Relaxed crystal structures

CsBeI3 (Immm), relaxed in r2SCAN+rVV10:
{"group": "Immm", "cell": {"a": 10.107, "b": 8.082, "c": 9.732}, "sites": [["Cs", "4j", 0.5, 0, 0.2651], ["Be", "4e", 0.1519, 0, 0], ["I", "4i", 0, 0, 0.1983], ["I", "8n", 0.2766, 0.2486, 0]]}

LiMgBr3 (R-3), relaxed in r2SCAN+rVV10:
{"group": "R-3", "cell": {"a": 6.691, "c": 18.54}, "sites": [["Li", "6c", 0, 0, 0.3504], ["Mg", "6c", 0, 0, 0.16], ["Br", "18f", 0.3215, 0.0087, 0.2489]]}

LiBeI3 (C2/m), relaxed in r2SCAN+rVV10:
{"group": "C2/m", "cell": {"a": 13.094, "b": 7.929, "c": 7.664, "beta": 125.55}, "sites": [["Li", "4h", 0, 0.2474, 0.5], ["Be", "4i", 0.1361, 0, 0.2119], ["I", "4i", 0.1786, 0, 0.5612], ["I", "4i", 0.3215, 0, 0.2201], ["I", "4g", 0, 0.237, 0]]}

CsCaBr3 (P63/mmc), relaxed in r2SCAN+rVV10:
{"group": "P6_3/mmc", "cell": {"a": 7.722, "c": 7.012}, "sites": [["Cs", "2c", "1/3", "2/3", 0.25], ["Ca", "2a", 0, 0, 0], ["Br", "6h", 0.8307, 0.6614, 0.25]]}

CsBeBr3 (Immm), relaxed in r2SCAN+rVV10:
{"group": "Immm", "cell": {"a": 9.322, "b": 7.436, "c": 9.203}, "sites": [["Cs", "4j", 0.5, 0, 0.2668], ["Be", "4e", 0.1529, 0, 0], ["Br", "4i", 0, 0, 0.1889], ["Br", "8n", 0.2741, 0.244, 0]]}

CsBeBr3 (P63/mmc), relaxed in r2SCAN+rVV10:
{"group": "P6_3/mmc", "cell": {"a": 7.402, "c": 6.852}, "sites": [["Cs", "2c", "1/3", "2/3", 0.25], ["Be", "2b", 0, 0, 0.25], ["Br", "6h", 0.8376, 0.6752, 0.25]]}
